Relaxed point defects in SrIn2S4 (Cccm)

Each is one defect in a periodic cell, named by the atoms that it adds and removes. Nearby atoms may have rearranged, and its site needn't be the most stable one. Unless it was free, the lattice is the bulk crystal's, which may come from another functional.

One S vacancy (In16S31Sr8, charge +2), relaxed in r2SCAN:
55
Lattice="6.5667 10.5256 0 6.5667 -10.5256 0 6.5667 0 -10.6366" pbc="T T T"
S 14.971 -4.546 -10.585
In 13.105 -2.957 -10.587
In 16.409 -2.416 -10.611
In 9.875 -2.308 -10.582
S 14.577 -0.834 -10.58
S 8.007 -0.724 -10.586
S 14.974 6.089 -10.579
In 13.14 7.67 -10.617
In 16.347 2.309 -10.536
In 13.207 2.955 -10.53
S 11.495 7.888 -8.752
S 11.494 -2.633 -8.72
S 14.78 2.629 -8.66
Sr 9.838 -5.214 -7.934
Sr 6.422 -0.122 -7.909
Sr 13.15 -0.049 -7.934
Sr 9.997 5.376 -7.908
S 11.538 -7.899 -7.145
S 8.162 -2.636 -7.148
S 14.818 -2.633 -7.148
S 11.445 2.633 -7.144
In 9.85 -8.172 -5.342
S 8.425 -6.056 -5.33
S 11.276 -4.467 -5.32
In 13.153 -2.924 -5.335
In 9.83 -2.338 -5.336
S 11.707 -0.795 -5.32
S 8.001 0.812 -5.327
S 14.558 0.789 -5.328
In 9.871 2.361 -5.255
In 6.547 2.896 -5.258
In 13.132 2.906 -5.339
S 8.417 4.446 -5.324
In 6.583 -2.929 -5.244
S 5.148 -0.798 -5.234
S 11.268 6.056 -5.232
In 9.833 8.188 -5.246
S 8.247 -2.608 -3.423
S 4.847 2.615 -3.384
S 11.57 2.644 -3.382
S 8.172 7.874 -3.423
Sr 9.849 -5.105 -2.715
Sr 13.127 -0.155 -2.71
Sr 6.677 -0.066 -2.611
Sr 9.739 5.327 -2.611
S 8.208 -7.895 -2.116
S 4.92 -2.628 -1.814
S 11.488 -2.632 -1.824
S 8.207 2.632 -1.801
In 6.198 -7.575 -0.86
In 3.662 2.314 -0.874
S 4.631 -6.018 -0.007
S 5.222 0.757 -0.007
S 11.743 0.844 -0.007
S 4.678 4.421 -0.011

One S vacancy (In16S31Sr8, charge -2), relaxed in r2SCAN:
55
Lattice="6.5667 10.5256 0 6.5667 -10.5256 0 6.5667 0 -10.6366" pbc="T T T"
In 13.394 -2.516 -10.634
S 14.827 2.421 -8.786
S 11.483 7.953 -8.772
S 11.395 -2.732 -8.69
S 8.287 2.589 -8.745
Sr 9.814 5.349 -8.152
Sr 6.606 -0.031 -8.051
Sr 9.842 -5.26 -7.992
Sr 12.988 -0.12 -7.965
S 11.471 -7.901 -7.172
S 8.183 -2.665 -7.159
S 14.723 -2.619 -7.204
S 11.511 2.608 -7.204
S 5.111 -0.8 -5.352
In 9.862 2.362 -5.356
S 11.243 6.039 -5.379
In 9.863 -8.172 -5.284
S 8.411 -6.075 -5.292
S 11.243 -4.49 -5.267
In 6.545 -2.924 -5.33
In 13.113 -2.927 -5.31
In 9.809 -2.379 -5.313
S 11.674 -0.802 -5.292
S 7.995 0.781 -5.332
S 14.56 0.777 -5.315
In 6.546 2.879 -5.325
In 13.114 2.878 -5.321
S 8.405 4.457 -5.348
In 9.809 8.152 -5.347
S 11.474 2.629 -3.473
S 8.195 7.869 -3.491
S 8.165 -2.615 -3.445
S 4.95 2.604 -3.44
Sr 6.432 -0.123 -2.672
Sr 9.842 5.271 -2.653
Sr 13.174 -0.033 -2.593
Sr 9.815 -5.174 -2.496
S 8.28 -7.933 -1.9
S 4.822 -2.724 -1.948
S 11.495 -2.578 -1.883
S 8.255 2.424 -1.858
In 6.857 -7.013 -0.001
S 4.587 -6.075 -0.003
S 8.129 -4.779 -0.005
In 3.352 -2.518 0.001
In 9.965 -1.249 -0.021
S 1.503 -0.898 -0.002
S 5.187 0.688 -0.004
S 11.985 0.959 -0.003
In 3.288 2.241 -0.007
In 9.948 2.239 -0.005
In 6.653 2.82 -0.002
S 4.771 4.363 -0.005
S 8.311 5.965 -0.001
In 6.461 7.589 -0.003

One S vacancy (In16S31Sr8, charge +1, atomic moments summing to 0.6 μB), relaxed in r2SCAN:
55
Lattice="6.5667 10.5256 0 6.5667 -10.5256 0 6.5667 0 -10.6366" pbc="T T T"
S 11.11 -5.989 -10.594
S 14.986 -4.528 -10.581
In 13.115 -2.947 -10.58
In 16.426 -2.389 -10.615
In 9.868 -2.32 -10.577
S 14.583 -0.826 -10.571
S 8 -0.737 -10.581
S 11.869 0.727 -10.595
S 14.963 6.087 -10.575
In 13.124 7.654 -10.623
In 16.344 2.313 -10.507
In 13.206 2.948 -10.502
S 11.493 -2.636 -8.716
S 11.497 7.89 -8.741
S 14.776 2.628 -8.633
Sr 9.823 -5.227 -7.924
Sr 6.392 -0.105 -7.935
Sr 13.159 -0.039 -7.922
Sr 10.028 5.365 -7.934
S 11.486 -7.905 -7.179
S 11.496 2.639 -7.178
S 8.167 -2.633 -7.149
S 14.817 -2.636 -7.147
S 7.971 0.807 -5.386
S 8.447 4.458 -5.382
In 9.858 -8.164 -5.314
S 8.416 -6.053 -5.313
S 11.273 -4.467 -5.306
In 13.156 -2.93 -5.328
In 9.831 -2.339 -5.331
S 11.715 -0.803 -5.306
S 14.567 0.787 -5.313
In 9.867 2.336 -5.31
In 6.549 2.931 -5.313
In 13.126 2.898 -5.313
In 6.589 -2.917 -5.245
S 5.137 -0.8 -5.234
S 11.28 6.059 -5.232
In 9.83 8.177 -5.243
S 8.247 -2.603 -3.417
S 4.9 2.634 -3.406
S 11.519 2.628 -3.404
S 8.173 7.866 -3.415
Sr 9.837 -5.149 -2.683
Sr 13.142 -0.115 -2.682
Sr 6.683 -0.035 -2.611
Sr 9.734 5.295 -2.608
S 8.212 -7.896 -2.095
S 4.922 -2.63 -1.807
S 11.488 -2.63 -1.842
S 8.205 2.63 -1.785
In 6.146 -7.524 -0.9
In 3.71 2.258 -0.913
S 11.7 0.819 -0.011
S 4.713 4.436 -0.014

One S vacancy (In16S31Sr8, charge -1, atomic moments summing to 0.6 μB), loosely relaxed in r2SCAN:
55
Lattice="6.5667 10.5256 0 6.5667 -10.5256 0 6.5667 0 -10.6366" pbc="T T T"
In 13.406 -2.484 -10.635
S 14.803 2.47 -8.785
S 8.218 2.591 -8.782
S 11.508 7.843 -8.772
S 11.506 -2.684 -8.748
Sr 6.539 -0.027 -8.082
Sr 9.863 5.306 -8.08
Sr 9.855 -5.249 -7.981
Sr 12.999 -0.05 -7.9
S 11.462 -7.888 -7.198
S 8.213 -2.643 -7.179
S 14.733 -2.608 -7.197
S 11.498 2.623 -7.182
S 5.116 -0.791 -5.383
S 7.98 0.802 -5.365
In 6.539 2.905 -5.353
In 9.854 -8.164 -5.316
S 8.409 -6.057 -5.298
S 11.261 -4.472 -5.295
In 6.566 -2.911 -5.346
In 13.135 -2.912 -5.296
In 9.817 -2.365 -5.306
S 11.682 -0.794 -5.263
S 14.547 0.796 -5.283
In 9.854 2.366 -5.327
In 13.107 2.901 -5.293
S 8.408 4.472 -5.345
S 11.259 6.057 -5.35
In 9.816 8.166 -5.346
S 8.172 -2.604 -3.452
S 4.935 2.621 -3.464
S 8.221 7.89 -3.467
S 11.465 2.639 -3.446
Sr 6.436 -0.05 -2.744
Sr 9.855 5.276 -2.665
Sr 9.861 -5.216 -2.568
Sr 13.102 -0.03 -2.564
S 8.21 -7.93 -1.862
S 4.939 -2.68 -1.891
S 11.506 -2.681 -1.873
S 8.235 2.472 -1.86
In 6.984 -6.772 -0.001
S 4.648 -6.123 -0.003
S 8.238 -4.625 -0.003
In 3.375 -2.443 -0.002
In 9.917 -1.639 -0.005
S 1.474 -0.885 -0.005
S 11.542 0.529 -0.004
S 5.199 0.671 -0.006
In 3.269 2.193 -0.008
In 9.918 2.277 -0.004
In 6.625 2.827 -0.004
S 4.721 4.336 -0.006
S 8.411 5.987 -0.005
In 6.512 7.54 -0.004

One In vacancy (In15S32Sr8, charge -3), relaxed in r2SCAN:
55
Lattice="6.5667 10.5256 0 6.5667 -10.5256 0 6.5667 0 -10.6366" pbc="T T T"
S 11.276 -6.082 -10.635
S 15.151 -4.295 -10.634
In 9.849 -2.399 -10.635
In 16.542 -1.944 -10.632
S 7.986 -0.826 -10.635
S 14.375 -0.799 -10.635
S 17.905 0.405 -10.634
S 11.568 0.807 -10.634
In 13.115 2.827 -10.634
S 11.297 4.451 -10.635
S 14.941 6.044 -10.635
S 11.483 -2.677 -8.772
S 14.779 2.583 -8.792
S 11.507 7.881 -8.734
S 8.399 2.567 -8.54
Sr 9.905 -5.352 -8.075
Sr 6.568 0.179 -8.12
Sr 9.823 5.217 -8.054
Sr 13.099 0.036 -8.011
S 8.229 -2.627 -7.205
S 14.75 -2.615 -7.159
S 11.649 2.693 -7.201
S 11.397 -7.934 -7.105
In 9.865 2.346 -5.531
In 6.584 -2.872 -5.368
In 6.585 2.911 -5.388
S 8.452 -6.046 -5.3
S 11.292 -4.454 -5.307
In 13.151 -2.871 -5.262
In 9.832 -2.366 -5.325
S 5.127 -0.782 -5.327
S 11.693 -0.782 -5.305
S 7.998 0.778 -5.33
S 14.564 0.779 -5.3
S 8.452 4.478 -5.334
S 11.292 6.071 -5.325
In 9.833 8.16 -5.312
In 13.152 2.911 -5.25
In 9.863 -8.177 -5.093
S 8.187 -2.613 -3.474
S 11.404 2.594 -3.525
S 5.087 2.699 -3.431
S 8.234 7.9 -3.428
Sr 9.82 -5.304 -2.578
Sr 6.529 0.037 -2.622
Sr 9.902 5.172 -2.557
Sr 13.135 0.179 -2.514
S 8.397 -7.954 -2.097
S 4.912 -2.673 -1.863
S 11.502 -2.638 -1.9
S 8.207 2.584 -1.842
In 6.553 -3.014 0
In 3.02 2.387 0
In 9.975 2.406 0
In 6.494 7.57 -0.001

One In vacancy (In15S32Sr8, charge -2, atomic moments summing to 0.6 μB), relaxed in r2SCAN:
55
Lattice="6.5667 10.5256 0 6.5667 -10.5256 0 6.5667 0 -10.6366" pbc="T T T"
S 11.206 -6.12 -10.634
S 15.158 -4.293 -10.635
In 9.895 -2.358 -10.634
In 16.575 -1.957 -10.632
S 7.988 -0.849 -10.635
S 14.421 -0.765 -10.633
S 17.931 0.404 -10.634
S 11.552 0.81 -10.632
In 13.102 2.826 -10.633
S 11.293 4.452 -10.634
S 11.511 -2.688 -8.773
S 14.76 2.594 -8.782
S 11.549 7.856 -8.742
S 8.343 2.606 -8.578
Sr 6.56 0.127 -8.095
Sr 9.875 -5.325 -7.982
Sr 13.096 0.022 -8
Sr 9.83 5.249 -8.041
S 8.233 -2.623 -7.199
S 14.759 -2.612 -7.165
S 11.59 2.671 -7.197
S 11.417 -7.915 -7.134
In 9.858 2.356 -5.463
In 6.589 -2.877 -5.355
In 6.567 2.909 -5.368
S 8.429 -6.042 -5.3
S 11.29 -4.452 -5.297
In 13.156 -2.878 -5.273
In 9.836 -2.353 -5.32
S 5.134 -0.781 -5.337
S 11.702 -0.781 -5.297
S 7.99 0.787 -5.333
S 14.559 0.787 -5.302
In 13.135 2.907 -5.27
S 8.432 4.482 -5.332
S 11.29 6.074 -5.335
In 9.835 8.172 -5.315
In 9.858 -8.166 -5.164
S 8.197 -2.608 -3.467
S 11.422 2.612 -3.499
S 5.029 2.675 -3.436
S 8.237 7.905 -3.433
Sr 9.826 -5.277 -2.59
Sr 6.527 0.024 -2.632
Sr 9.875 5.199 -2.649
Sr 13.129 0.13 -2.539
S 8.346 -7.92 -2.061
S 4.94 -2.684 -1.861
S 11.541 -2.664 -1.892
S 8.189 2.595 -1.851
In 6.594 -2.961 0
In 9.901 2.313 0.001
In 3.034 2.408 -0.001
S 8.486 6.025 -0.001
In 6.543 7.529 -0.002

One interstitial S atom (In16S33Sr8, charge -2), relaxed in r2SCAN:
57
Lattice="6.5667 10.5256 0 6.5667 -10.5256 0 6.5667 0 -10.6366" pbc="T T T"
S 14.519 -0.79 -10.607
S 18.313 0.787 -10.605
In 13.154 2.92 -10.577
In 13.112 7.603 -10.581
S 11.524 -2.783 -8.809
S 14.812 2.574 -8.766
S 8.18 2.777 -8.809
S 11.46 7.946 -8.764
Sr 9.792 -5.326 -7.981
Sr 9.912 5.321 -7.98
Sr 6.869 -0.013 -7.884
Sr 12.837 0.008 -7.883
S 9.855 -0.003 -7.394
S 7.988 -2.93 -7.295
S 11.716 2.928 -7.296
S 11.483 -7.845 -7.175
S 14.784 -2.688 -7.174
In 9.827 -1.985 -5.739
In 9.878 1.98 -5.74
S 11.17 -4.37 -5.44
S 8.533 4.367 -5.44
In 9.873 -8.116 -5.302
S 8.393 -6.032 -5.264
In 13.196 -3.06 -5.282
In 6.604 -2.922 -5.262
S 5.092 -0.831 -5.303
S 14.61 0.827 -5.302
In 13.1 2.92 -5.264
In 6.509 3.055 -5.285
S 11.312 6.029 -5.263
In 9.829 8.111 -5.302
S 12.002 -0.907 -5.089
S 7.702 0.901 -5.092
S 8.371 -2.415 -3.624
S 11.335 2.411 -3.625
S 4.878 2.799 -3.413
S 8.26 7.724 -3.41
Sr 9.878 -5.106 -2.764
Sr 9.823 5.104 -2.764
Sr 6.489 0.004 -2.623
Sr 13.21 -0.005 -2.622
S 8.19 -7.853 -1.879
S 4.939 -2.672 -1.882
S 11.521 -2.595 -1.838
S 8.174 2.595 -1.838
S 4.668 -6.079 -0.082
S 8.469 -4.444 -0.079
In 6.559 -7.597 -0.027
In 6.572 -2.933 -0.032
In 3.314 -2.429 -0.003
In 9.87 -2.296 -0.006
S 1.469 -0.84 -0.025
S 5.098 0.837 -0.024
In 9.831 2.297 -0.012
In 3.254 2.426 -0.006
S 4.735 4.508 -0.043
S 8.398 6.015 -0.043

One interstitial S atom (In16S33Sr8, charge -1, atomic moments summing to 0.6 μB), relaxed in r2SCAN:
57
Lattice="6.5667 10.5256 0 6.5667 -10.5256 0 6.5667 0 -10.6366" pbc="T T T"
In 16.456 -2.303 -10.63
S 14.537 -0.796 -10.609
S 18.297 0.793 -10.609
In 16.379 2.302 -10.633
In 13.144 2.906 -10.617
In 13.123 7.616 -10.62
S 11.539 -2.782 -8.815
S 14.768 2.592 -8.765
S 8.167 2.774 -8.813
S 11.504 7.929 -8.765
Sr 9.819 -5.307 -7.999
Sr 9.884 5.303 -8
Sr 12.915 -0.072 -7.935
Sr 6.787 0.065 -7.937
S 9.854 -0.006 -7.433
S 8.153 -2.707 -7.276
S 11.549 2.7 -7.274
S 11.467 -7.82 -7.18
S 14.799 -2.71 -7.181
In 9.917 -2.064 -5.562
In 9.786 2.063 -5.56
S 11.203 -4.413 -5.4
S 8.499 4.411 -5.4
In 9.837 -8.096 -5.323
S 8.325 -6.024 -5.325
In 13.24 -3.101 -5.272
In 6.634 -2.876 -5.297
S 5.107 -0.823 -5.32
S 14.598 0.818 -5.319
In 13.07 2.871 -5.298
In 6.463 3.097 -5.275
S 11.378 6.022 -5.327
In 9.864 8.094 -5.325
S 12.034 -0.92 -5.122
S 7.671 0.915 -5.126
S 8.353 -2.438 -3.58
S 11.351 2.437 -3.58
S 4.835 2.786 -3.422
S 8.304 7.738 -3.421
Sr 9.844 -5.143 -2.737
Sr 9.859 5.142 -2.739
Sr 6.481 0.009 -2.612
Sr 13.218 -0.01 -2.612
S 8.177 -7.85 -1.889
S 4.955 -2.674 -1.892
S 11.513 -2.597 -1.853
S 8.184 2.598 -1.853
S 4.657 -6.077 -0.063
S 8.48 -4.449 -0.062
In 6.549 -7.589 -0.036
In 6.585 -2.939 -0.041
In 3.329 -2.411 -0.015
S 1.478 -0.824 -0.03
S 5.089 0.82 -0.029
In 3.24 2.406 -0.016
S 4.726 4.489 -0.028
S 8.408 6.033 -0.029

One interstitial In atom (In17S32Sr8, charge +3), relaxed in r2SCAN:
57
Lattice="6.5667 10.5256 0 6.5667 -10.5256 0 6.5667 0 -10.6366" pbc="T T T"
In 13.155 -7.72 -10.592
In 13.116 -2.801 -10.595
In 16.413 -2.351 -10.574
S 14.563 -0.749 -10.593
S 18.274 0.75 -10.59
In 16.424 2.349 -10.573
In 13.233 3.059 -10.565
S 11.355 4.617 -10.635
S 14.916 5.917 -10.626
In 13.037 7.473 -10.557
S 11.337 -6.08 -10.516
S 14.93 -4.445 -10.515
In 9.873 0.019 -9.018
S 11.206 -2.249 -8.861
S 8.502 2.272 -8.871
S 14.794 2.641 -8.704
S 11.473 7.879 -8.701
Sr 9.778 -5.243 -7.91
Sr 9.916 5.237 -7.915
Sr 6.191 0.005 -7.821
Sr 13.526 -0.02 -7.817
S 8.236 -2.429 -7.203
S 11.448 2.382 -7.21
S 11.478 -7.816 -7.127
S 14.79 -2.72 -7.118
S 8.323 -6.036 -5.339
S 11.227 -4.442 -5.331
In 6.604 -2.852 -5.32
In 9.862 -2.281 -5.305
S 11.799 -0.815 -5.333
S 7.903 0.807 -5.339
In 9.835 2.275 -5.299
In 13.097 2.825 -5.325
In 6.533 2.97 -5.256
S 8.473 4.435 -5.335
S 11.371 6.019 -5.331
In 9.867 -8.07 -5.239
In 13.166 -2.975 -5.245
S 5.059 -0.815 -5.204
S 14.65 0.802 -5.201
In 9.839 8.064 -5.234
S 8.231 -2.544 -3.453
S 11.474 2.541 -3.458
S 4.911 2.732 -3.366
S 8.229 7.789 -3.359
Sr 9.762 -5.093 -2.725
Sr 6.612 0.021 -2.688
Sr 13.091 -0.026 -2.682
Sr 9.934 5.09 -2.718
S 8.062 -7.743 -1.948
S 5.061 -2.784 -1.94
S 11.489 -2.582 -1.795
S 8.216 2.585 -1.8
In 3.217 -2.637 -0.4
In 3.348 2.65 -0.417
S 5.041 0.892 -0.068
S 1.537 -0.871 -0.041

One interstitial In atom (In17S32Sr8, charge +2, atomic moments summing to 0.7 μB), relaxed in r2SCAN:
57
Lattice="6.5667 10.5256 0 6.5667 -10.5256 0 6.5667 0 -10.6366" pbc="T T T"
In 13.148 -7.644 -10.624
S 11.288 -6.065 -10.592
S 14.981 -4.464 -10.591
In 13.124 -2.882 -10.629
In 16.425 -2.346 -10.618
S 8.108 -0.827 -10.586
S 14.552 -0.781 -10.629
S 11.594 0.828 -10.587
S 18.284 0.782 -10.627
In 16.408 2.345 -10.623
In 13.184 2.958 -10.576
In 13.087 7.564 -10.578
S 11.365 -2.499 -8.84
S 8.343 2.495 -8.84
S 14.801 2.631 -8.734
S 11.473 7.89 -8.736
In 9.854 -0.003 -8.575
Sr 9.828 -5.245 -7.953
Sr 9.875 5.241 -7.954
Sr 6.255 0.003 -7.889
Sr 13.452 -0.007 -7.889
S 11.474 -7.85 -7.152
S 14.791 -2.68 -7.154
S 8.238 -2.517 -7.192
S 11.462 2.508 -7.188
S 11.749 -0.803 -5.359
S 7.952 0.798 -5.358
In 9.865 -8.107 -5.265
S 8.373 -6.03 -5.339
S 11.262 -4.454 -5.326
In 6.599 -2.893 -5.312
In 13.165 -2.937 -5.287
In 9.853 -2.33 -5.288
S 5.097 -0.819 -5.252
In 9.846 2.327 -5.286
In 6.538 2.935 -5.289
In 13.107 2.885 -5.31
S 8.44 4.454 -5.327
S 11.328 6.027 -5.337
In 9.835 8.103 -5.266
S 14.606 0.811 -5.249
S 8.222 -2.594 -3.444
S 11.482 2.59 -3.446
S 4.925 2.667 -3.405
S 8.213 7.852 -3.402
Sr 9.825 -5.169 -2.699
Sr 6.582 -0.001 -2.677
Sr 13.117 -0.004 -2.674
Sr 9.874 5.165 -2.7
S 8.123 -7.797 -1.938
S 5.008 -2.728 -1.938
S 11.511 -2.579 -1.825
S 8.186 2.581 -1.828
In 3.275 -2.558 -0.242
In 3.293 2.557 -0.244
S 4.776 4.553 -0.018
S 8.362 5.971 -0.017

S in place of one Sr atom (In16S33Sr7, charge +2), loosely relaxed in r2SCAN:
56
Lattice="6.5667 10.5256 0 6.5667 -10.5256 0 6.5667 0 -10.6366" pbc="T T T"
In 13.594 -6.745 -10.613
S 11.317 -5.987 -10.587
S 14.932 -4.379 -10.589
In 13.018 -2.797 -10.589
S 14.494 -0.733 -10.628
S 11.751 0.838 -10.598
In 9.795 2.207 -10.561
In 13.253 2.875 -10.577
S 15.011 5.973 -10.614
S 11.431 4.57 -10.526
In 9.735 -2.438 -10.385
In 16.523 2.457 -10.332
S 6.228 -0.444 -9.408
S 11.735 8.242 -9.053
S 8.218 2.706 -8.761
S 11.465 -2.602 -8.658
S 14.78 2.643 -8.626
Sr 13.126 0.016 -7.855
Sr 9.847 -5.257 -7.803
Sr 9.719 5.15 -7.741
S 11.439 -7.853 -7.275
S 8.228 -2.669 -7.26
S 14.8 -2.641 -7.167
S 11.455 2.61 -7.116
In 6.577 2.701 -5.476
In 6.552 -2.733 -5.435
In 9.913 -8.147 -5.349
S 8.403 -6.063 -5.275
S 11.259 -4.452 -5.29
In 13.151 -2.943 -5.328
In 9.781 -2.343 -5.349
S 11.694 -0.821 -5.313
S 5.068 -0.72 -5.335
S 8.053 0.684 -5.292
S 14.599 0.821 -5.321
In 13.107 2.922 -5.302
S 11.294 6.139 -5.345
In 9.877 2.252 -5.189
S 8.389 4.357 -5.218
In 9.811 8.233 -5.242
S 8.15 -2.633 -3.473
S 4.993 2.65 -3.499
S 11.549 2.618 -3.366
S 8.157 7.87 -3.404
Sr 13.181 0.018 -2.87
Sr 9.819 -5.307 -2.776
Sr 6.525 0.031 -2.745
Sr 9.903 5.253 -2.715
S 11.462 -2.711 -2.025
S 8.28 -7.823 -1.819
S 4.723 -2.517 -1.714
S 8.418 2.569 -1.683
In 9.807 -2.156 -0.325
In 6.196 6.695 -0.291
S 11.621 0.54 -0.198
S 1.276 -0.705 -0.077

S in place of one Sr atom (In16S33Sr7, charge +4), loosely relaxed in r2SCAN:
56
Lattice="6.5667 10.5256 0 6.5667 -10.5256 0 6.5667 0 -10.6366" pbc="T T T"
S 11.168 -6.346 -10.558
S 15.115 -4.381 -10.635
S 11.672 0.808 -10.618
In 16.226 2.129 -10.613
In 9.766 2.298 -10.604
In 13.106 2.939 -10.592
S 11.236 4.468 -10.589
In 13.178 -7.655 -10.446
S 18.108 -1.059 -9.315
S 11.515 -2.701 -8.844
S 8.213 2.562 -8.661
S 14.733 2.589 -8.713
Sr 9.65 -5.183 -8.139
Sr 13.099 -0.054 -8.088
Sr 9.713 5.109 -8.054
S 14.899 -2.655 -7.37
S 11.428 2.551 -7.257
S 8.211 -2.684 -7.193
S 11.746 -8.384 -6.911
S 6.352 0.382 -6.546
S 11.446 -4.653 -5.49
In 13.268 -2.973 -5.482
In 9.783 2.364 -5.463
In 9.889 8.07 -5.497
S 8.364 -6.138 -5.353
In 9.834 -2.269 -5.401
S 11.797 -0.92 -5.428
S 14.535 0.719 -5.401
In 13.029 2.801 -5.379
S 11.306 6.003 -5.45
In 6.944 -3.597 -5.299
S 8.454 4.478 -5.293
S 5.294 -0.811 -5.195
In 9.774 -8.298 -5.072
S 7.821 0.744 -5.136
In 6.205 3.741 -5.025
S 8.322 7.865 -3.608
S 8.349 -2.719 -3.476
S 11.365 2.465 -3.535
S 4.853 2.635 -3.318
Sr 13.224 -0.034 -2.805
Sr 9.826 -5.304 -2.579
Sr 9.873 5.201 -2.594
Sr 6.478 -0.016 -2.472
S 5.042 -2.755 -1.967
S 11.613 -2.671 -1.972
S 8.137 2.61 -1.868
S 8.08 -7.836 -1.796
In 9.853 -2.254 -0.332
S 1.716 -0.592 -0.31
In 3.407 -2.309 -0.127
S 7.985 -0.751 -0.075
In 6.721 8.037 -0.146
In 6.593 -2.939 -0.022
S 11.645 0.547 -0.019
S 8.335 6.213 -0.037

S in place of one Sr atom (In16S33Sr7, charge -2), loosely relaxed in r2SCAN:
56
Lattice="6.5667 10.5256 0 6.5667 -10.5256 0 6.5667 0 -10.6366" pbc="T T T"
In 13.244 -7.401 -10.554
S 11.276 -5.958 -10.632
S 15.022 -4.468 -10.596
S 14.616 -0.816 -10.618
S 14.978 6.221 -10.611
In 16.598 -2.306 -10.358
In 13.187 7.995 -10.356
S 18.162 -0.377 -9.376
S 11.553 -2.61 -8.784
S 14.74 2.683 -8.776
S 8.213 2.609 -8.741
S 11.601 7.279 -8.564
Sr 9.822 -5.175 -7.95
Sr 13.17 -0.029 -7.985
Sr 9.802 5.102 -7.93
S 11.427 -7.754 -7.257
S 14.785 -2.67 -7.182
S 8.307 -2.648 -7.224
S 11.494 2.571 -7.124
In 6.564 -2.803 -5.493
In 6.57 2.717 -5.483
In 9.895 -8.119 -5.362
S 8.414 -6.04 -5.27
S 11.277 -4.46 -5.267
In 13.162 -2.944 -5.327
In 9.826 -2.34 -5.309
S 5.099 -0.768 -5.292
S 11.742 -0.815 -5.312
S 8.062 0.708 -5.264
S 14.589 0.827 -5.344
In 13.119 2.928 -5.28
S 8.393 4.381 -5.299
S 11.309 6.052 -5.253
In 9.867 8.152 -5.329
In 9.873 2.3 -5.227
S 8.169 -2.649 -3.503
S 4.973 2.604 -3.519
S 8.218 7.866 -3.472
S 11.52 2.636 -3.392
Sr 13.249 -0.054 -2.726
Sr 6.589 -0.048 -2.688
Sr 9.813 5.327 -2.663
Sr 9.895 -5.207 -2.601
S 8.179 -7.83 -1.868
S 5.023 -2.677 -1.891
S 8.163 2.719 -1.868
S 11.572 -2.585 -1.699
S 11.679 1 -0.289
S 1.693 -0.613 -0.18
In 3.391 -2.318 -0.054
In 6.627 -2.895 -0.006
S 5.173 0.743 -0.01
In 3.196 2.186 0
In 9.771 2.539 -0.002
In 6.521 2.904 -0.01
S 4.609 4.352 -0.01

S in place of one Sr atom (In16S33Sr7, charge +3, atomic moments summing to 0.7 μB), loosely relaxed in r2SCAN:
56
Lattice="6.5667 10.5256 0 6.5667 -10.5256 0 6.5667 0 -10.6366" pbc="T T T"
S 11.164 -6.318 -10.634
S 15.122 -4.375 -10.628
S 18.197 0.558 -10.621
S 11.662 0.814 -10.631
In 16.217 2.166 -10.592
In 9.75 2.3 -10.597
In 13.084 2.952 -10.61
S 11.218 4.478 -10.584
S 14.908 6.195 -10.612
In 13.15 -7.655 -10.39
S 18.089 -1.048 -9.28
S 11.554 -2.713 -8.823
S 14.684 2.607 -8.724
S 8.216 2.563 -8.638
Sr 9.79 -5.295 -8.061
Sr 13.089 -0.031 -8.073
Sr 9.7 5.106 -8.025
S 14.895 -2.638 -7.342
S 11.405 -7.875 -7.185
S 8.234 -2.817 -7.207
S 11.407 2.563 -7.224
S 6.624 0.138 -6.483
In 9.924 8.084 -5.499
S 11.43 -4.517 -5.362
In 13.267 -2.891 -5.426
In 9.786 -2.208 -5.401
S 11.776 -0.867 -5.4
S 14.517 0.74 -5.392
In 9.746 2.352 -5.427
S 11.282 5.997 -5.445
In 9.811 -8.28 -5.35
S 8.273 -6.11 -5.283
In 6.988 -3.733 -5.291
In 12.996 2.791 -5.33
In 6.058 3.765 -5.333
S 8.379 4.412 -5.299
S 5.414 -0.876 -5.195
S 8.166 0.37 -5.175
S 8.367 7.919 -3.592
S 8.343 -2.772 -3.454
S 11.33 2.475 -3.496
S 4.849 2.605 -3.491
Sr 13.257 0.002 -2.765
Sr 9.865 -5.354 -2.605
Sr 9.818 5.212 -2.612
Sr 6.482 0.05 -2.51
S 5.019 -2.743 -1.947
S 11.648 -2.666 -1.93
S 8.131 2.627 -1.86
S 8.05 -7.832 -1.754
In 9.857 -2.252 -0.329
S 1.72 -0.605 -0.245
In 3.408 -2.339 -0.078
S 7.985 -0.741 -0.091
In 6.724 8.026 -0.074
In 6.6 -2.926 -0.04

S in place of one Sr atom (In16S33Sr7, charge +1, atomic moments summing to 0.7 μB), loosely relaxed in r2SCAN:
56
Lattice="6.5667 10.5256 0 6.5667 -10.5256 0 6.5667 0 -10.6366" pbc="T T T"
In 13.632 -6.66 -10.613
S 11.306 -6.016 -10.604
S 14.493 -0.762 -10.634
S 11.743 0.769 -10.63
In 9.774 2.151 -10.594
S 14.95 6.014 -10.605
In 9.704 -2.424 -10.414
In 16.566 2.421 -10.369
S 6.533 -0.111 -9.413
S 8.261 2.782 -8.757
S 11.426 7.758 -8.784
S 11.456 -2.619 -8.693
S 14.79 2.619 -8.678
Sr 13.124 0.001 -7.873
Sr 9.837 -5.251 -7.838
Sr 9.827 5.259 -7.823
S 11.432 -7.845 -7.291
S 8.239 -2.661 -7.288
S 14.749 -2.629 -7.153
S 11.494 2.634 -7.15
In 6.53 -2.733 -5.494
In 6.585 2.73 -5.507
In 9.916 -8.158 -5.354
In 9.765 -2.338 -5.361
S 5.052 -0.713 -5.352
S 8.424 -6.065 -5.281
S 11.247 -4.443 -5.283
In 13.128 -2.923 -5.302
S 11.671 -0.804 -5.304
S 8.065 0.714 -5.342
S 14.589 0.817 -5.308
In 9.882 2.3 -5.252
In 13.12 2.927 -5.305
S 8.397 4.392 -5.28
S 11.282 6.134 -5.293
In 9.8 8.228 -5.256
S 8.111 -2.631 -3.524
S 5.013 2.644 -3.525
S 11.535 2.635 -3.406
S 8.154 7.891 -3.407
Sr 6.557 0.003 -2.784
Sr 13.14 0.009 -2.828
Sr 9.835 -5.258 -2.743
Sr 9.847 5.256 -2.709
S 11.46 -2.708 -1.857
S 8.237 -7.816 -1.837
S 4.695 -2.542 -1.746
S 8.456 2.516 -1.727
S 1.53 -0.418 -0.083
S 11.593 0.401 -0.097
S 8.301 -4.41 -0.024
In 6.437 -2.8 -0.002
In 9.929 -2.089 -0.002
In 6.699 2.784 -0.007
S 4.84 4.407 -0.029
In 6.06 6.656 -0.001
